Relaxed crystal structures

Ba2FePaO6 (Fm-3m), relaxed in r2SCAN+U:
{"group": "Fm-3m", "cell": {"a": 8.429}, "sites": [["Ba", "8c", 0.25, 0.25, 0.25], ["Fe", "4a", 0, 0, 0], ["Pa", "4b", 0.5, 0.5, 0.5], ["O", "24e", 0.2428, 0, 0]]}
